Relaxed point defects in SrRh3Ni3As4 (P-6m2)

Each is one defect in a periodic cell, named by the atoms that it adds and removes. Nearby atoms may have rearranged, and its site needn't be the most stable one. Unless it was free, the lattice is the bulk crystal's, which may come from another functional.

One interstitial H atom (As8HNi6Rh6Sr2), relaxed in LDA with the lattice free:
23
Lattice="-3.4478 -6.0727 0.0408 -6.906 0.006 -0.0193 -0.0213 0.0648 -7.5644" pbc="T T T"
Sr -6.947 -0.017 -7.566
Rh -6.956 -5.555 -7.467
H -2.866 -3.938 -7.021
As -6.958 -2.248 -5.67
Ni -2.184 -1.232 -5.665
As -5.414 -4.93 -5.617
Ni -3.487 -3.614 -5.622
Ni -4.802 -1.254 -5.646
As -8.418 -4.995 -5.548
Rh -8.333 -3.25 -3.793
Rh -5.542 -3.224 -3.776
As -3.474 -2.014 -3.759
Sr -0.058 -0.016 -3.76
Rh -6.898 -5.687 -3.671
As -8.47 -4.944 -1.87
Ni -3.489 -3.573 -1.882
As -6.932 -2.266 -1.916
Ni -4.81 -1.228 -1.901
Ni -2.157 -1.226 -1.873
As -5.391 -4.926 -1.82
Rh -8.368 -3.216 -0.066
Rh -5.547 -3.193 0.003
As -3.513 -1.925 -0.018
